Relaxed structures from a DFT study of a free-standing (-101) film of 8 cation layers cut from monoclinic (P21/c) Hf0.5Zr0.5O2; Hf and Zr in alternate planes, with 5 H2O taken up on each face per 35 Å² cell

They can include metastable forms, forms that only their symmetry keeps from distorting, and reference structures, such as a clean host or a free molecule. Many lattices were held, and may come from another functional. Learned potentials proposed many of the starting structures, and made any amorphous part.

A film (20 H, 8 Hf, 42 O and 8 Zr atoms), relaxed in r2SCAN+rVV10:
78
Lattice="5.2088 0 0 0 6.7262 0 0 0 35.4" pbc="T T F"
H 4.617 4.109 7.002
H 1.954 4.638 7.096
O 3.756 3.72 7.242
O 1.095 4.832 7.503
H 0.962 1.226 7.887
H 1.163 5.742 7.893
H 3.613 4.065 8.144
H 3.825 2.06 8.203
O 1.219 0.642 8.608
H 2.815 1.006 8.844
H 0.815 3.523 8.838
O 3.745 1.381 8.901
O 0.618 3.122 9.707
O 3.125 4.236 9.838
H 2.632 3.395 9.883
H 2.42 4.955 9.987
Hf 0.199 1.03 10.441
O 1.261 5.821 10.66
O 4.044 6.343 11.042
Zr 4.987 4.449 11.168
O 4.33 2.43 11.624
O 1.709 1.367 11.783
Zr 2.393 6.134 12.437
O 1.317 4.104 12.618
O 3.82 4.571 12.94
Hf 2.825 2.606 13.01
O 3.408 0.701 13.679
O 0.81 6.289 13.79
Hf 0.225 4.355 14.489
O 1.272 2.39 14.596
O 3.966 2.855 14.86
Zr 5 0.873 14.989
O 4.37 5.642 15.666
O 1.766 4.575 15.795
Zr 2.4 2.607 16.443
O 1.356 0.624 16.582
O 3.874 1.096 16.849
Hf 2.826 5.861 16.99
O 3.426 3.917 17.65
O 0.821 2.805 17.751
Hf 0.222 0.861 18.411
O 1.27 5.626 18.552
O 3.96 6.098 18.819
Zr 5.004 4.115 18.958
O 4.37 2.148 19.606
O 1.764 1.081 19.737
Zr 2.395 5.849 20.412
O 1.361 3.867 20.541
O 3.875 4.332 20.806
Hf 2.829 2.368 20.913
O 3.415 0.433 21.611
O 0.802 6.021 21.722
Hf 0.22 4.116 22.392
O 1.215 2.151 22.462
O 3.92 2.618 22.783
Zr 4.996 0.588 22.965
O 4.313 5.355 23.62
O 1.724 4.292 23.778
Zr 2.381 2.274 24.234
O 1.439 0.379 24.358
O 3.864 0.901 24.742
Hf 2.803 5.693 24.961
H 5.023 1.766 25.413
H 0.026 3.326 25.518
O 0.519 2.485 25.563
O 3.222 3.599 25.695
O 1.141 5.342 26.502
H 3.419 3.199 26.563
H 0.211 5.716 26.558
O 3.823 6.08 26.794
H 1.221 4.662 27.199
H 1.008 2.655 27.256
H 3.768 0.98 27.509
H 3.566 5.496 27.515
O 3.7 1.89 27.898
O 1.152 3 28.159
H 4.56 2.084 28.305
H 2.013 2.612 28.398

A film (20 H, 8 Hf, 42 O and 8 Zr atoms), relaxed in r2SCAN+rVV10:
78
Lattice="5.2088 0 0 0 6.7262 0 0 0 36.2" pbc="T T F"
H 4.243 4.677 7.016
O 3.43 4.276 7.348
H 1.839 4.793 7.56
O 0.957 4.998 7.964
H 0.814 1.244 8.313
H 3.591 4.213 8.317
H 0.829 4.301 8.642
H 1.1 6.416 8.604
O 1.192 0.641 8.966
H 3.046 1.089 9.35
O 3.879 1.592 9.382
H 3.621 2.534 9.536
O 0.816 3.072 10.137
O 3.462 4.142 10.05
H 2.847 4.894 10.113
H 1.776 3.228 10.217
Hf 0.225 1.038 10.986
O 1.252 5.851 11.091
Zr 4.999 4.451 11.532
O 4.028 6.359 11.453
O 4.389 2.413 12.093
O 1.769 1.364 12.23
Zr 2.423 6.108 12.855
O 1.37 4.102 13.033
O 3.874 4.571 13.334
Hf 2.857 2.615 13.455
O 3.43 0.689 14.116
O 0.831 6.292 14.198
Hf 0.26 4.358 14.893
O 1.3 2.391 15.014
O 3.997 2.862 15.28
Zr 5.028 0.869 15.408
O 4.409 5.637 16.088
O 1.805 4.578 16.199
Zr 2.429 2.609 16.861
O 1.386 0.626 17
O 3.903 1.098 17.265
Hf 2.857 5.863 17.403
O 3.448 3.919 18.07
O 0.844 2.811 18.159
Hf 0.251 0.866 18.829
O 1.3 5.63 18.967
O 3.991 6.103 19.231
Zr 5.032 4.12 19.369
O 4.403 2.154 20.025
O 1.795 1.092 20.152
Zr 2.421 5.859 20.825
O 1.389 3.865 20.958
O 3.903 4.339 21.217
Hf 2.866 2.371 21.339
O 3.447 0.44 22.02
O 0.839 6.034 22.136
Hf 0.25 4.113 22.782
O 1.269 2.153 22.906
O 3.97 2.629 23.2
Zr 5.019 0.618 23.387
O 4.34 5.368 23.984
O 1.744 4.303 24.187
Zr 2.383 2.267 24.704
O 1.408 0.359 24.803
O 3.843 0.873 25.133
Hf 2.83 5.687 25.269
H 4.449 3.527 25.917
O 3.494 3.668 26.04
H 0.312 1.84 26.277
O 0.955 2.566 26.288
H 1.015 4.11 26.72
O 1.248 5.074 26.89
H 0.407 5.571 26.877
O 3.833 6.107 27.263
H 3.413 2.575 27.398
H 3.695 0.318 27.561
H 2.179 1.88 27.874
H 3.564 5.51 28.026
O 3.13 1.914 28.079
H 2.012 4.68 28.709
H 3.069 3.667 29.143
O 2.855 4.613 29.184

A film (20 H, 8 Hf, 42 O and 8 Zr atoms), relaxed in r2SCAN+rVV10:
78
Lattice="5.2088 0 0 0 6.7262 0 0 0 35.8" pbc="T T F"
O 0.264 2.124 7.007
H 0.477 3.07 7.051
H 4.627 2.056 7.478
O 0.528 4.822 8.119
H 0.968 1.227 8.17
H 4.786 4.859 8.318
H 1.097 6.419 8.636
H 0.806 4.16 8.801
O 1.236 0.63 8.933
H 3.02 1.167 9.315
O 3.861 1.664 9.303
H 3.627 2.627 9.475
O 3.56 4.17 9.915
H 2.921 4.899 9.924
O 0.895 3.07 10.157
H 1.851 3.214 10.277
Hf 0.233 1.051 10.928
O 1.246 5.865 11.065
O 4.018 6.379 11.394
Zr 4.994 4.471 11.494
O 4.355 2.434 12.01
O 1.741 1.37 12.214
Zr 2.421 6.119 12.811
O 1.372 4.108 12.997
O 3.88 4.585 13.291
Hf 2.86 2.625 13.415
O 3.45 0.703 14.06
O 0.848 6.297 14.175
Hf 0.268 4.366 14.858
O 1.305 2.398 14.98
O 3.999 2.871 15.238
Zr 5.032 0.878 15.369
O 4.406 5.646 16.045
O 1.805 4.583 16.171
Zr 2.433 2.616 16.828
O 1.393 0.633 16.965
O 3.909 1.107 17.227
Hf 2.862 5.871 17.366
O 3.455 3.925 18.035
O 0.849 2.817 18.125
Hf 0.257 0.872 18.792
O 1.303 5.636 18.929
O 3.995 6.109 19.195
Zr 5.038 4.126 19.335
O 4.413 2.157 19.995
O 1.806 1.098 20.108
Zr 2.426 5.864 20.785
O 1.397 3.872 20.917
O 3.909 4.343 21.183
Hf 2.87 2.376 21.301
O 3.44 0.44 21.992
O 0.825 6.042 22.074
Hf 0.256 4.119 22.745
O 1.273 2.165 22.86
O 3.975 2.632 23.161
Zr 5.028 0.622 23.338
O 4.378 5.369 23.966
O 1.787 4.326 24.12
O 1.431 0.344 24.716
Zr 2.385 2.282 24.658
O 3.845 0.878 25.104
Hf 2.842 5.687 25.22
H 0.227 1.728 25.988
O 0.771 2.533 26.036
H 4.403 3.508 25.96
O 3.437 3.666 26.07
H 0.545 5.784 26.92
O 1.456 5.435 26.989
O 4.035 6.143 27.226
H 3.555 2.538 27.44
H 3.915 0.361 27.545
H 0.986 2.835 27.489
H 1.397 4.636 27.571
H 3.724 5.57 27.937
O 3.718 1.915 28.191
O 1.057 3.177 28.454
H 4.564 2.24 28.557
H 1.857 2.751 28.793

A film (20 H, 8 Hf, 42 O and 8 Zr atoms), relaxed in r2SCAN+rVV10:
78
Lattice="5.2088 0 0 0 6.7262 0 0 0 35.4" pbc="T T F"
H 2.187 3.173 7.002
H 0.329 4.66 7.13
O 1.251 3.033 7.185
O 5.037 5.398 7.524
H 1.045 1.333 7.871
H 0.75 6.521 8.145
H 1.147 3.178 8.167
H 4.463 4.96 8.194
O 1.182 0.626 8.538
H 3.065 1.105 8.921
O 3.881 1.635 8.945
H 3.619 2.585 9.088
O 3.541 4.186 9.514
H 2.869 4.886 9.565
O 0.892 3.065 9.796
H 1.835 3.222 9.978
Hf 0.214 1.037 10.552
O 1.229 5.855 10.686
O 4.002 6.368 11.023
Zr 4.976 4.466 11.112
O 4.335 2.432 11.631
O 1.723 1.361 11.841
Zr 2.401 6.112 12.436
O 1.354 4.1 12.616
O 3.862 4.577 12.913
Hf 2.844 2.616 13.039
O 3.434 0.694 13.683
O 0.83 6.288 13.8
Hf 0.249 4.357 14.479
O 1.288 2.389 14.603
O 3.982 2.863 14.862
Zr 5.014 0.869 14.993
O 4.388 5.636 15.666
O 1.786 4.574 15.793
Zr 2.415 2.606 16.449
O 1.374 0.623 16.588
O 3.891 1.097 16.849
Hf 2.844 5.861 16.988
O 0.834 2.807 17.749
O 3.439 3.917 17.654
Hf 0.239 0.863 18.416
O 1.287 5.626 18.555
O 3.978 6.1 18.816
Zr 5.019 4.117 18.954
O 4.389 2.151 19.61
O 1.781 1.088 19.739
Zr 2.409 5.855 20.41
O 1.377 3.861 20.543
O 3.891 4.335 20.801
Hf 2.853 2.367 20.926
O 3.436 0.436 21.602
O 0.83 6.029 21.721
Hf 0.239 4.108 22.366
O 1.257 2.147 22.492
O 3.957 2.624 22.788
Zr 5.005 0.612 22.968
O 4.326 5.364 23.563
O 1.728 4.292 23.777
Zr 2.37 2.259 24.294
O 1.397 0.356 24.382
O 3.833 0.87 24.719
Hf 2.818 5.688 24.854
H 4.441 3.504 25.424
O 3.498 3.66 25.608
H 0.265 1.838 25.843
O 0.939 2.537 25.895
H 1.017 4.139 26.322
O 1.279 5.089 26.466
H 0.462 5.619 26.489
O 3.788 6.097 26.867
H 1.862 1.764 27.214
H 3.759 3.544 27.237
H 3.357 0.202 27.261
H 3.653 5.39 27.534
O 2.437 1.326 27.883
O 3.867 3.687 28.218
H 2.94 2.063 28.275
H 4.803 3.547 28.398

A film (20 H, 8 Hf, 42 O and 8 Zr atoms), relaxed in r2SCAN+rVV10:
78
Lattice="5.2088 0 0 0 6.7262 0 0 0 36.1" pbc="T T F"
O 0.253 2.13 6.989
H 0.464 3.077 7.026
H 4.62 2.063 7.466
H 0.965 1.233 8.144
O 0.518 4.831 8.094
H 4.777 4.863 8.302
H 1.091 6.424 8.608
H 0.805 4.168 8.77
O 1.234 0.634 8.906
H 3.017 1.168 9.293
O 3.857 1.667 9.283
H 3.622 2.63 9.454
O 3.559 4.174 9.887
H 2.918 4.902 9.9
O 0.894 3.074 10.126
H 1.849 3.217 10.246
Hf 0.234 1.055 10.9
O 1.247 5.869 11.037
O 4.02 6.383 11.365
Zr 4.995 4.475 11.465
O 4.358 2.439 11.984
O 1.744 1.374 12.184
Zr 2.423 6.124 12.782
O 1.374 4.113 12.968
O 3.881 4.589 13.262
Hf 2.863 2.629 13.386
O 3.452 0.707 14.031
O 0.85 6.301 14.146
Hf 0.27 4.37 14.828
O 1.308 2.402 14.951
O 4.002 2.876 15.209
Zr 5.034 0.882 15.341
O 4.408 5.65 16.015
O 1.806 4.588 16.142
Zr 2.435 2.621 16.797
O 1.394 0.637 16.936
O 3.911 1.111 17.198
Hf 2.864 5.875 17.337
O 3.46 3.931 18.002
O 0.855 2.821 18.098
Hf 0.26 0.876 18.763
O 1.307 5.639 18.903
O 3.998 6.114 19.164
Zr 5.039 4.131 19.304
O 4.41 2.164 19.959
O 1.802 1.1 20.086
Zr 2.429 5.868 20.759
O 1.396 3.874 20.892
O 3.911 4.348 21.15
Hf 2.873 2.38 21.272
O 3.455 0.449 21.953
O 0.847 6.043 22.069
Hf 0.257 4.121 22.715
O 1.276 2.16 22.838
O 3.977 2.637 23.133
Zr 5.026 0.626 23.318
O 4.347 5.376 23.917
O 1.752 4.311 24.118
Zr 2.39 2.275 24.636
O 1.415 0.367 24.735
O 3.851 0.882 25.064
Hf 2.837 5.695 25.2
H 4.454 3.534 25.851
O 3.5 3.677 25.972
H 0.315 1.848 26.203
O 0.957 2.574 26.216
H 1.019 4.118 26.647
O 1.253 5.082 26.818
H 0.412 5.58 26.806
O 3.838 6.116 27.194
H 3.415 2.583 27.327
H 3.698 0.326 27.491
H 2.18 1.887 27.799
O 3.13 1.92 28.005
H 3.569 5.518 27.956
H 2.016 4.687 28.633
H 3.071 3.674 29.073
O 2.857 4.62 29.111

A film (20 H, 8 Hf, 42 O and 8 Zr atoms), relaxed in r2SCAN+rVV10:
78
Lattice="5.2088 0 0 0 6.7262 0 0 0 36.4" pbc="T T F"
H 2.748 3.731 6.98
O 2.203 3.587 7.759
H 0.831 4.672 8.017
O 0.155 5.362 8.197
H 2.777 3.846 8.517
H 1.068 1.474 8.635
H 4.744 4.962 8.847
H 0.882 6.606 8.777
O 1.279 0.721 9.207
H 3.09 1.101 9.547
O 3.939 1.582 9.575
H 3.716 2.53 9.712
O 3.571 4.256 10.069
H 2.931 4.97 10.248
O 0.846 3.057 10.446
H 1.792 3.26 10.392
Hf 0.25 1.05 11.217
O 1.272 5.857 11.321
Zr 5.018 4.459 11.744
O 4.038 6.364 11.674
O 4.336 2.441 12.258
O 1.742 1.359 12.512
Zr 2.435 6.113 13.086
O 1.374 4.108 13.263
O 3.89 4.576 13.556
Hf 2.867 2.626 13.689
O 3.472 0.702 14.324
O 0.865 6.292 14.456
Hf 0.272 4.365 15.127
O 1.311 2.397 15.253
O 4.004 2.869 15.511
Zr 5.04 0.875 15.645
O 4.407 5.643 16.313
O 1.806 4.579 16.447
Zr 2.438 2.614 17.1
O 1.398 0.63 17.24
O 3.915 1.104 17.5
Hf 2.867 5.867 17.64
O 3.463 3.923 18.305
O 0.858 2.813 18.402
Hf 0.262 0.869 19.067
O 1.309 5.632 19.207
O 4 6.107 19.467
Zr 5.042 4.123 19.608
O 4.412 2.156 20.262
O 1.804 1.093 20.39
Zr 2.431 5.861 21.062
O 1.399 3.866 21.195
O 3.913 4.34 21.453
Hf 2.876 2.372 21.576
O 3.458 0.441 22.256
O 0.849 6.034 22.372
Hf 0.26 4.113 23.018
O 1.279 2.152 23.142
O 3.98 2.629 23.436
Zr 5.029 0.617 23.623
O 4.35 5.368 24.22
O 1.755 4.302 24.422
Zr 2.393 2.266 24.939
O 1.418 0.358 25.038
O 3.853 0.873 25.368
Hf 2.84 5.686 25.504
H 4.456 3.523 26.158
O 3.501 3.667 26.277
H 0.316 1.838 26.503
O 0.956 2.565 26.516
H 1.021 4.109 26.952
O 1.256 5.072 27.125
H 0.415 5.571 27.114
O 3.839 6.106 27.499
H 3.411 2.572 27.632
H 3.697 0.317 27.796
H 2.174 1.877 28.099
O 3.124 1.909 28.308
H 3.571 5.508 28.261
H 2.02 4.677 28.943
H 3.075 3.664 29.383
O 2.862 4.611 29.42
